Relaxed structures from a DFT study of Si on Rh's site at the 1/2⟨110⟩ edge dislocation in Rh (Fm-3m)

They can include metastable forms and reference structures, such as a clean host or a free molecule. Learned potentials proposed many of the starting structures, and made any amorphous part.

The defect in the dipole's cell (Rh743Si), relaxed in PBEsol with the first 502 atoms held:
744
Lattice="41.6992 0 0 0.0692 26.1953 2.3156 0 0 9.2623" pbc="T T T"
Rh 16.78 1.034 0.742
Rh 36.153 1.019 0.745
Rh 14 1.176 0.719
Rh 38.925 1.153 0.724
Rh 0.006 1.285 0.7
Rh 11.214 1.309 0.691
Rh 2.791 1.379 0.671
Rh 5.601 1.407 0.656
Rh 8.422 1.389 0.664
Rh 22.491 7.32 0.716
Rh 25.157 7.276 0.715
Rh 27.825 7.275 0.715
Rh 30.493 7.317 0.715
Rh 19.832 7.403 0.717
Rh 33.156 7.396 0.716
Rh 17.188 7.516 0.725
Rh 35.806 7.503 0.72
Rh 38.43 7.634 0.739
Rh 30.628 0.792 0.788
Rh 33.389 0.894 0.767
Rh 14.578 7.658 0.751
Rh 12.017 7.824 0.811
Rh 41.007 7.792 0.788
Rh 1.848 7.905 0.868
Rh 4.384 7.889 0.949
Rh 9.481 7.899 0.9
Rh 6.939 7.875 0.963
Rh 7.033 3.547 1.344
Rh 12.718 3.399 1.441
Rh 1.308 3.503 1.411
Rh 9.903 3.521 1.391
Rh 4.162 3.551 1.354
Rh 23.738 2.932 1.529
Rh 26.478 2.904 1.532
Rh 29.216 2.93 1.529
Rh 20.998 3.008 1.517
Rh 31.953 3.004 1.519
Rh 18.252 3.119 1.499
Rh 34.696 3.109 1.502
Rh 37.447 3.234 1.481
Rh 15.493 3.253 1.474
Rh 40.213 3.371 1.452
Rh 31.776 9.541 1.483
Rh 34.407 9.638 1.492
Rh 15.987 9.783 1.515
Rh 37.022 9.764 1.509
Rh 13.395 9.936 1.548
Rh 39.62 9.91 1.537
Rh 36.844 16.389 1.54
Rh 0.509 10.043 1.577
Rh 3.093 10.103 1.615
Rh 5.663 10.103 1.632
Rh 8.229 10.099 1.623
Rh 10.809 10.058 1.59
Rh 39.457 16.518 1.558
Rh 0.388 16.619 1.567
Rh 10.941 16.633 1.568
Rh 3.026 16.684 1.574
Rh 5.665 16.708 1.577
Rh 8.304 16.691 1.575
Rh 5.607 5.671 1.94
Rh 2.731 5.662 2.002
Rh 8.459 5.662 1.965
Rh 11.401 5.601 2.108
Rh 16.992 5.339 2.244
Rh 35.967 5.327 2.25
Rh 14.24 5.472 2.208
Rh 38.702 5.452 2.223
Rh 41.498 5.583 2.156
Rh 7.062 25.436 2.25
Rh 22.426 5.138 2.272
Rh 25.132 5.09 2.277
Rh 27.836 5.09 2.277
Rh 30.541 5.136 2.273
Rh 19.714 5.225 2.262
Rh 33.25 5.219 2.264
Rh 33.052 11.78 2.257
Rh 35.662 11.901 2.276
Rh 38.263 12.043 2.299
Rh 14.754 12.065 2.305
Rh 12.157 12.201 2.336
Rh 40.862 12.181 2.328
Rh 35.438 18.519 2.309
Rh 38.056 18.652 2.33
Rh 1.667 18.846 2.336
Rh 12.33 18.779 2.334
Rh 40.704 18.763 2.335
Rh 4.334 18.893 2.336
Rh 7.002 18.897 2.336
Rh 9.669 18.858 2.336
Rh 34.92 25 2.33
Rh 37.693 25.135 2.309
Rh 15.367 25.154 2.306
Rh 12.598 25.284 2.283
Rh 40.458 25.262 2.287
Rh 1.52 25.368 2.266
Rh 4.286 25.429 2.251
Rh 9.834 25.385 2.261
Rh 1.765 12.274 2.36
Rh 4.365 12.309 2.383
Rh 6.959 12.308 2.386
Rh 9.555 12.281 2.368
Rh 15.391 1.105 3.046
Rh 37.538 1.086 3.05
Rh 12.607 1.247 3.021
Rh 40.314 1.221 3.028
Rh 1.398 1.339 3
Rh 4.191 1.401 2.976
Rh 7.014 1.404 2.972
Rh 9.82 1.358 2.991
Rh 23.824 7.293 3.031
Rh 26.491 7.27 3.03
Rh 29.16 7.291 3.031
Rh 21.16 7.357 3.032
Rh 31.826 7.352 3.031
Rh 34.484 7.447 3.033
Rh 18.507 7.456 3.035
Rh 15.878 7.583 3.05
Rh 37.122 7.566 3.042
Rh 34.305 14.039 3.05
Rh 32.009 0.839 3.093
Rh 34.77 0.955 3.071
Rh 13.291 7.742 3.093
Rh 39.725 7.71 3.074
Rh 0.58 7.864 3.14
Rh 36.904 14.182 3.078
Rh 13.514 14.338 3.102
Rh 39.507 14.319 3.099
Rh 0.423 14.427 3.116
Rh 10.9 14.44 3.12
Rh 3.044 14.491 3.131
Rh 5.663 14.512 3.139
Rh 8.281 14.496 3.134
Rh 36.52 20.767 3.131
Rh 39.245 20.887 3.111
Rh 0.26 20.987 3.099
Rh 11.084 21.003 3.098
Rh 2.967 21.057 3.092
Rh 5.671 21.086 3.089
Rh 8.376 21.067 3.091
Rh 3.115 7.908 3.229
Rh 10.748 7.88 3.169
Rh 5.66 7.875 3.282
Rh 8.213 7.888 3.255
Rh 2.727 3.541 3.696
Rh 5.598 3.55 3.658
Rh 8.47 3.543 3.677
Rh 11.318 3.47 3.736
Rh 25.108 2.911 3.847
Rh 27.847 2.91 3.847
Rh 22.369 2.965 3.84
Rh 30.584 2.962 3.841
Rh 19.627 3.06 3.824
Rh 33.324 3.054 3.827
Rh 16.875 3.184 3.803
Rh 36.07 3.17 3.808
Rh 14.108 3.325 3.774
Rh 38.828 3.302 3.783
Rh 41.604 3.441 3.75
Rh 30.457 9.506 3.795
Rh 33.093 9.586 3.803
Rh 17.29 9.713 3.82
Rh 35.717 9.698 3.815
Rh 38.323 9.835 3.837
Rh 14.689 9.859 3.846
Rh 35.545 16.317 3.842
Rh 1.567 23.199 3.843
Rh 9.782 23.215 3.841
Rh 4.304 23.256 3.836
Rh 7.043 23.263 3.835
Rh 12.102 10.006 3.884
Rh 40.914 9.983 3.872
Rh 1.802 10.084 3.913
Rh 4.38 10.106 3.942
Rh 6.945 10.101 3.946
Rh 9.517 10.087 3.924
Rh 38.149 16.457 3.866
Rh 12.256 16.589 3.879
Rh 40.77 16.573 3.879
Rh 1.706 16.656 3.886
Rh 4.346 16.701 3.892
Rh 6.985 16.704 3.892
Rh 9.623 16.667 3.887
Rh 35.018 22.852 3.903
Rh 37.778 22.985 3.877
Rh 12.524 23.124 3.856
Rh 40.526 23.104 3.858
Rh 9.921 5.642 4.338
Rh 4.181 5.672 4.271
Rh 7.027 5.668 4.258
Rh 1.252 5.631 4.398
Rh 15.623 5.404 4.545
Rh 12.839 5.542 4.488
Rh 40.089 5.519 4.515
Rh 23.779 5.109 4.591
Rh 26.484 5.084 4.593
Rh 29.188 5.107 4.591
Rh 21.071 5.178 4.583
Rh 31.895 5.173 4.585
Rh 18.355 5.279 4.57
Rh 34.607 5.27 4.573
Rh 37.33 5.388 4.554
Rh 34.359 11.836 4.581
Rh 36.964 11.971 4.602
Rh 13.456 12.138 4.636
Rh 39.562 12.115 4.629
Rh 36.742 18.589 4.638
Rh 39.378 18.711 4.65
Rh 36.308 25.068 4.635
Rh 13.981 25.221 4.61
Rh 39.076 25.2 4.614
Rh 0.14 25.319 4.592
Rh 11.216 25.34 4.587
Rh 2.901 25.405 4.573
Rh 5.673 25.44 4.565
Rh 8.449 25.417 4.569
Rh 0.464 12.235 4.659
Rh 10.856 12.248 4.668
Rh 3.066 12.298 4.689
Rh 5.662 12.311 4.703
Rh 8.256 12.3 4.695
Rh 0.334 18.808 4.651
Rh 11.001 18.823 4.651
Rh 3 18.874 4.652
Rh 5.669 18.9 4.652
Rh 8.336 18.883 4.652
Rh 33.53 24.933 4.658
Rh 0.006 1.285 5.331
Rh 11.214 1.309 5.322
Rh 2.791 1.379 5.302
Rh 5.601 1.407 5.287
Rh 8.422 1.389 5.295
Rh 22.491 7.32 5.347
Rh 25.157 7.276 5.346
Rh 27.825 7.275 5.346
Rh 30.493 7.317 5.347
Rh 19.832 7.403 5.348
Rh 33.156 7.396 5.347
Rh 30.628 0.792 5.419
Rh 33.389 0.894 5.398
Rh 16.78 1.034 5.373
Rh 36.153 1.019 5.376
Rh 14 1.176 5.35
Rh 38.925 1.153 5.355
Rh 17.188 7.516 5.356
Rh 35.806 7.503 5.351
Rh 38.43 7.634 5.37
Rh 14.578 7.658 5.382
Rh 12.017 7.824 5.443
Rh 41.007 7.792 5.419
Rh 35.604 14.11 5.38
Rh 38.204 14.253 5.405
Rh 12.208 14.394 5.427
Rh 40.813 14.378 5.423
Rh 1.733 14.465 5.44
Rh 9.59 14.474 5.443
Rh 37.885 20.829 5.435
Rh 40.603 20.94 5.42
Rh 1.614 21.026 5.41
Rh 9.729 21.04 5.409
Rh 12.44 20.958 5.419
Rh 4.32 21.077 5.406
Rh 7.023 21.083 5.405
Rh 1.848 7.905 5.5
Rh 9.481 7.899 5.531
Rh 4.354 14.506 5.452
Rh 6.972 14.509 5.454
Rh 35.145 20.702 5.464
Rh 4.384 7.889 5.58
Rh 6.939 7.875 5.594
Rh 1.308 3.503 6.042
Rh 7.033 3.547 5.975
Rh 9.903 3.521 6.022
Rh 4.162 3.551 5.985
Rh 20.998 3.008 6.148
Rh 18.252 3.119 6.13
Rh 34.696 3.109 6.133
Rh 37.447 3.234 6.112
Rh 15.493 3.252 6.105
Rh 12.718 3.399 6.072
Rh 40.213 3.371 6.083
Rh 31.776 9.541 6.114
Rh 34.407 9.638 6.123
Rh 15.987 9.783 6.147
Rh 37.022 9.764 6.14
Rh 5.673 23.266 6.15
Rh 23.738 2.932 6.16
Rh 26.478 2.904 6.163
Rh 29.216 2.93 6.161
Rh 31.953 3.004 6.15
Rh 13.395 9.936 6.179
Rh 39.62 9.91 6.169
Rh 0.509 10.043 6.208
Rh 3.093 10.103 6.246
Rh 10.809 10.058 6.221
Rh 36.844 16.389 6.171
Rh 39.457 16.518 6.189
Rh 0.388 16.619 6.198
Rh 10.941 16.633 6.199
Rh 3.026 16.684 6.205
Rh 5.665 16.708 6.208
Rh 8.304 16.691 6.206
Rh 36.4 22.92 6.205
Rh 39.153 23.047 6.183
Rh 13.897 23.066 6.181
Rh 0.198 23.155 6.166
Rh 2.935 23.233 6.154
Rh 8.413 23.245 6.153
Rh 11.152 23.174 6.163
Rh 5.663 10.103 6.263
Rh 8.229 10.099 6.254
Rh 2.731 5.662 6.633
Rh 5.607 5.671 6.571
Rh 8.459 5.662 6.597
Rh 11.401 5.601 6.739
Rh 14.24 5.472 6.839
Rh 41.498 5.583 6.787
Rh 22.426 5.138 6.903
Rh 25.132 5.09 6.908
Rh 27.836 5.09 6.908
Rh 30.541 5.136 6.904
Rh 19.714 5.225 6.893
Rh 33.25 5.219 6.895
Rh 16.992 5.339 6.875
Rh 35.967 5.327 6.881
Rh 38.702 5.452 6.854
Rh 33.052 11.78 6.888
Rh 35.662 11.901 6.907
Rh 38.263 12.043 6.93
Rh 14.754 12.065 6.936
Rh 35.438 18.519 6.94
Rh 37.693 25.135 6.94
Rh 15.367 25.154 6.937
Rh 12.598 25.284 6.914
Rh 40.458 25.262 6.919
Rh 1.52 25.368 6.897
Rh 4.286 25.429 6.883
Rh 7.062 25.436 6.881
Rh 9.834 25.385 6.892
Rh 12.157 12.201 6.967
Rh 40.862 12.181 6.959
Rh 1.765 12.274 6.991
Rh 4.365 12.309 7.014
Rh 6.959 12.308 7.017
Rh 9.555 12.281 6.999
Rh 38.056 18.652 6.961
Rh 1.667 18.846 6.967
Rh 12.33 18.779 6.965
Rh 40.704 18.763 6.967
Rh 4.334 18.893 6.967
Rh 7.002 18.897 6.967
Rh 9.669 18.858 6.967
Rh 34.92 25 6.961
Rh 1.398 1.339 7.631
Rh 4.191 1.401 7.607
Rh 7.014 1.404 7.603
Rh 9.82 1.358 7.622
Rh 32.009 0.839 7.724
Rh 34.77 0.955 7.702
Rh 15.391 1.105 7.677
Rh 37.538 1.086 7.681
Rh 12.607 1.247 7.652
Rh 40.314 1.221 7.659
Rh 23.824 7.293 7.662
Rh 26.491 7.27 7.661
Rh 29.16 7.291 7.662
Rh 21.16 7.357 7.663
Rh 31.826 7.352 7.662
Rh 34.484 7.447 7.663
Rh 18.507 7.456 7.666
Rh 15.878 7.583 7.681
Rh 37.122 7.566 7.673
Rh 13.291 7.742 7.723
Rh 39.725 7.71 7.705
Rh 34.305 14.039 7.682
Rh 36.904 14.182 7.709
Rh 13.514 14.338 7.733
Rh 39.507 14.319 7.73
Rh 0.423 14.427 7.747
Rh 39.245 20.887 7.742
Rh 0.26 20.987 7.73
Rh 11.084 21.003 7.729
Rh 2.967 21.057 7.723
Rh 5.671 21.086 7.721
Rh 8.376 21.067 7.722
Rh 0.58 7.864 7.771
Rh 10.748 7.88 7.8
Rh 10.9 14.44 7.751
Rh 3.044 14.491 7.762
Rh 5.663 14.512 7.77
Rh 8.281 14.496 7.765
Rh 36.52 20.767 7.763
Rh 3.115 7.909 7.86
Rh 5.66 7.875 7.913
Rh 8.213 7.888 7.885
Rh 2.727 3.541 8.327
Rh 5.598 3.55 8.288
Rh 8.47 3.543 8.308
Rh 16.874 3.183 8.434
Rh 36.07 3.17 8.439
Rh 14.108 3.325 8.405
Rh 38.828 3.302 8.414
Rh 41.604 3.441 8.381
Rh 11.318 3.469 8.366
Rh 30.457 9.506 8.426
Rh 33.093 9.586 8.434
Rh 35.717 9.698 8.446
Rh 25.108 2.911 8.478
Rh 27.847 2.91 8.478
Rh 22.369 2.965 8.471
Rh 30.584 2.962 8.472
Rh 19.627 3.06 8.455
Rh 33.324 3.054 8.457
Rh 17.29 9.713 8.451
Rh 38.323 9.835 8.468
Rh 14.689 9.859 8.477
Rh 12.102 10.006 8.515
Rh 40.914 9.983 8.503
Rh 1.802 10.084 8.544
Rh 35.545 16.317 8.473
Rh 38.149 16.457 8.497
Rh 12.256 16.589 8.51
Rh 40.77 16.573 8.51
Rh 1.706 16.656 8.517
Rh 4.346 16.701 8.523
Rh 6.985 16.704 8.523
Rh 9.623 16.667 8.518
Rh 35.018 22.852 8.534
Rh 37.778 22.985 8.508
Rh 12.524 23.124 8.487
Rh 40.526 23.104 8.489
Rh 1.567 23.199 8.474
Rh 9.782 23.215 8.472
Rh 4.304 23.256 8.467
Rh 7.043 23.263 8.466
Rh 4.38 10.106 8.573
Rh 6.945 10.101 8.577
Rh 9.517 10.087 8.555
Rh 4.181 5.672 8.902
Rh 7.027 5.668 8.889
Rh 1.251 5.631 9.029
Rh 9.921 5.642 8.969
Rh 12.839 5.542 9.119
Rh 40.089 5.519 9.145
Rh 23.779 5.109 9.221
Rh 26.484 5.084 9.224
Rh 29.188 5.107 9.222
Rh 21.071 5.178 9.214
Rh 31.895 5.173 9.216
Rh 18.355 5.279 9.201
Rh 34.607 5.27 9.204
Rh 15.623 5.404 9.176
Rh 37.33 5.388 9.185
Rh 34.359 11.836 9.212
Rh 36.964 11.971 9.233
Rh 13.981 25.221 9.241
Rh 39.076 25.2 9.245
Rh 0.14 25.319 9.223
Rh 11.216 25.34 9.218
Rh 2.901 25.405 9.204
Rh 5.673 25.44 9.196
Rh 8.449 25.417 9.2
Rh 13.456 12.138 9.266
Rh 39.562 12.115 9.259
Rh 0.464 12.235 9.29
Rh 10.856 12.248 9.299
Rh 3.066 12.298 9.32
Rh 5.662 12.311 9.334
Rh 8.256 12.3 9.326
Rh 36.742 18.589 9.269
Rh 39.378 18.711 9.28
Rh 0.334 18.808 9.282
Rh 11.001 18.823 9.282
Rh 3 18.874 9.282
Rh 5.669 18.9 9.283
Rh 8.336 18.883 9.282
Rh 33.53 24.933 9.288
Rh 36.308 25.068 9.266
Rh 35.604 14.11 10.011
Rh 38.204 14.253 10.035
Rh 1.614 21.026 10.041
Rh 9.729 21.04 10.04
Rh 12.44 20.958 10.05
Rh 4.32 21.078 10.036
Rh 7.023 21.083 10.036
Rh 12.208 14.394 10.057
Rh 40.813 14.378 10.054
Rh 1.733 14.465 10.071
Rh 4.354 14.506 10.083
Rh 6.972 14.509 10.085
Rh 9.59 14.474 10.074
Rh 35.145 20.702 10.095
Rh 37.885 20.829 10.066
Rh 40.603 20.94 10.051
Rh 36.4 22.92 10.836
Rh 39.153 23.047 10.813
Rh 13.897 23.066 10.812
Rh 0.198 23.155 10.796
Rh 2.935 23.233 10.785
Rh 8.413 23.245 10.784
Rh 11.152 23.174 10.794
Rh 5.673 23.266 10.781
Rh 25.08 0.732 0.795
Rh 27.85 0.727 0.794
Rh 22.314 0.795 0.781
Rh 19.552 0.9 0.761
Rh 23.943 16.066 1.446
Rh 26.505 16.062 1.428
Rh 29.074 16.071 1.43
Rh 21.223 9.545 1.487
Rh 23.86 9.482 1.479
Rh 26.499 9.46 1.475
Rh 29.139 9.481 1.477
Rh 18.596 9.65 1.497
Rh 21.366 16.113 1.487
Rh 31.659 16.116 1.469
Rh 34.247 16.244 1.508
Rh 18.786 16.267 1.52
Rh 16.189 16.41 1.547
Rh 13.573 16.536 1.56
Rh 25.199 18.308 2.029
Rh 27.772 18.285 2.089
Rh 22.575 11.696 2.248
Rh 25.196 11.658 2.232
Rh 27.814 11.66 2.23
Rh 30.433 11.698 2.241
Rh 30.322 18.264 2.166
Rh 19.958 11.789 2.264
Rh 17.352 11.92 2.283
Rh 22.69 18.204 2.264
Rh 20.183 18.38 2.278
Rh 32.863 18.36 2.253
Rh 17.607 18.538 2.324
Rh 14.982 18.67 2.334
Rh 20.93 24.874 2.344
Rh 18.14 25.017 2.326
Rh 26.519 24.742 2.38
Rh 23.716 24.775 2.373
Rh 29.351 24.784 2.379
Rh 32.138 24.872 2.353
Rh 21.314 13.926 3.032
Rh 23.914 13.855 3.006
Rh 26.509 13.855 2.983
Rh 29.104 13.869 2.991
Rh 31.705 13.925 3.019
Rh 26.469 0.726 3.113
Rh 20.932 0.845 3.088
Rh 23.696 0.756 3.106
Rh 29.241 0.754 3.107
Rh 18.166 0.967 3.066
Rh 18.716 14.058 3.06
Rh 16.12 14.204 3.085
Rh 16.517 20.786 3.129
Rh 13.796 20.905 3.11
Rh 33.753 20.635 3.174
Rh 19.276 20.651 3.166
Rh 22.16 20.527 3.275
Rh 30.872 20.531 3.302
Rh 25.071 20.486 3.395
Rh 27.957 20.499 3.402
Rh 25.234 16.063 3.747
Rh 27.794 16.063 3.74
Rh 22.54 9.507 3.799
Rh 25.179 9.465 3.792
Rh 27.819 9.465 3.791
Rh 19.908 9.594 3.807
Rh 22.659 16.065 3.794
Rh 30.369 16.08 3.764
Rh 20.077 16.188 3.823
Rh 32.955 16.172 3.804
Rh 17.49 16.339 3.854
Rh 14.883 16.476 3.871
Rh 20.812 22.722 3.923
Rh 32.238 22.714 3.935
Rh 18.03 22.87 3.898
Rh 15.27 23.005 3.875
Rh 23.64 22.617 3.976
Rh 26.512 22.605 4.001
Rh 29.407 22.624 3.988
Rh 26.519 18.299 4.381
Rh 29.064 18.267 4.432
Rh 26.506 11.654 4.545
Rh 23.98 18.248 4.467
Rh 31.597 18.293 4.529
Rh 21.266 11.737 4.571
Rh 23.886 11.674 4.554
Rh 29.124 11.674 4.55
Rh 31.743 11.733 4.565
Rh 18.654 11.852 4.589
Rh 16.054 11.993 4.61
Rh 21.453 18.305 4.567
Rh 34.146 18.441 4.6
Rh 18.903 18.463 4.627
Rh 16.3 18.607 4.644
Rh 16.751 25.087 4.631
Rh 13.66 18.728 4.651
Rh 22.319 24.824 4.673
Rh 25.118 24.757 4.699
Rh 27.937 24.757 4.697
Rh 30.745 24.82 4.682
Rh 19.535 24.946 4.651
Rh 22.614 13.885 5.337
Rh 25.215 13.853 5.306
Rh 27.807 13.859 5.299
Rh 30.404 13.89 5.32
Rh 25.08 0.734 5.427
Rh 27.857 0.734 5.428
Rh 22.314 0.796 5.414
Rh 19.549 0.904 5.393
Rh 20.015 13.991 5.362
Rh 33.007 13.975 5.35
Rh 17.42 14.134 5.39
Rh 14.82 14.275 5.41
Rh 15.156 20.848 5.435
Rh 20.677 20.59 5.517
Rh 32.336 20.574 5.538
Rh 17.89 20.723 5.46
Rh 23.64 20.504 5.679
Rh 26.519 20.499 5.721
Rh 29.388 20.505 5.69
Rh 21.222 9.546 6.119
Rh 23.86 9.483 6.11
Rh 26.5 9.46 6.106
Rh 29.137 9.484 6.109
Rh 18.597 9.653 6.129
Rh 21.373 16.127 6.125
Rh 23.953 16.054 6.073
Rh 26.518 16.059 6.058
Rh 29.08 16.068 6.066
Rh 31.662 16.116 6.1
Rh 34.249 16.243 6.14
Rh 18.793 16.27 6.161
Rh 16.192 16.411 6.18
Rh 13.574 16.537 6.192
Rh 19.416 22.801 6.226
Rh 33.632 22.782 6.233
Rh 16.648 22.94 6.202
Rh 25.085 22.612 6.321
Rh 27.961 22.617 6.32
Rh 22.217 22.661 6.261
Rh 30.83 22.654 6.273
Rh 25.256 18.281 6.705
Rh 27.792 18.287 6.717
Rh 30.331 18.264 6.796
Rh 22.577 11.694 6.88
Rh 25.195 11.657 6.864
Rh 27.812 11.665 6.864
Rh 30.433 11.7 6.873
Rh 19.961 11.796 6.897
Rh 17.354 11.923 6.915
Rh 22.762 18.255 6.866
Rh 20.218 18.391 6.922
Rh 32.867 18.36 6.884
Rh 17.618 18.54 6.951
Rh 14.988 18.671 6.965
Rh 23.712 24.78 7.003
Rh 26.529 24.758 7.018
Rh 29.347 24.782 7.007
Rh 20.926 24.882 6.978
Rh 32.137 24.871 6.984
Rh 18.141 25.018 6.957
Rh 26.512 13.849 7.614
Rh 23.918 13.869 7.633
Rh 29.103 13.872 7.624
Rh 26.465 0.723 7.743
Rh 20.933 0.844 7.718
Rh 23.696 0.756 7.738
Rh 29.242 0.755 7.74
Rh 18.164 0.969 7.699
Rh 21.313 13.924 7.66
Rh 31.705 13.926 7.65
Rh 18.718 14.063 7.693
Rh 16.121 14.206 7.716
Rh 13.795 20.905 7.741
Rh 33.753 20.636 7.805
Rh 19.274 20.655 7.797
Rh 16.519 20.786 7.762
Rh 22.087 20.547 7.868
Rh 30.868 20.532 7.932
Rh 25.108 20.484 8.038
Rh 27.941 20.501 8.034
Rh 22.541 9.507 8.43
Rh 25.179 9.467 8.423
Rh 27.818 9.466 8.422
Rh 19.907 9.594 8.438
Rh 22.666 16.064 8.419
Rh 25.216 16.084 8.382
Rh 27.786 16.072 8.372
Rh 30.366 16.082 8.395
Rh 32.953 16.174 8.437
Rh 20.092 16.205 8.458
Rh 17.495 16.341 8.484
Rh 14.885 16.477 8.502
Rh 18.031 22.872 8.53
Rh 15.27 23.005 8.506
Rh 23.632 22.599 8.603
Rh 29.402 22.625 8.614
Rh 20.808 22.736 8.564
Rh 32.237 22.714 8.565
Rh 26.527 22.622 8.652
Si 24.012 18.253 9.046
Rh 26.462 18.308 9.025
Rh 29.051 18.272 9.066
Rh 21.266 11.736 9.204
Rh 23.886 11.677 9.186
Rh 26.504 11.655 9.178
Rh 29.123 11.676 9.183
Rh 31.743 11.734 9.196
Rh 18.653 11.851 9.22
Rh 16.053 11.992 9.24
Rh 21.582 18.333 9.217
Rh 31.585 18.295 9.158
Rh 34.14 18.442 9.232
Rh 18.932 18.469 9.254
Rh 16.318 18.608 9.276
Rh 13.668 18.728 9.282
Rh 22.322 24.82 9.307
Rh 25.108 24.753 9.326
Rh 27.944 24.764 9.332
Rh 30.744 24.819 9.312
Rh 19.53 24.951 9.284
Rh 16.751 25.087 9.262
Rh 25.212 13.858 9.935
Rh 27.803 13.862 9.93
Rh 22.616 13.887 9.962
Rh 30.403 13.892 9.951
Rh 20.016 13.988 9.99
Rh 33.006 13.976 9.981
Rh 17.42 14.132 10.02
Rh 14.82 14.275 10.041
Rh 17.893 20.721 10.091
Rh 15.157 20.846 10.064
Rh 23.574 20.374 10.234
Rh 20.662 20.588 10.153
Rh 32.336 20.574 10.168
Rh 29.4 20.507 10.317
Rh 26.547 20.511 10.365
Rh 16.648 22.939 10.833
Rh 22.223 22.643 10.891
Rh 25.041 22.579 10.929
Rh 30.831 22.657 10.903
Rh 19.415 22.8 10.861
Rh 33.631 22.782 10.864
Rh 27.979 22.619 10.956
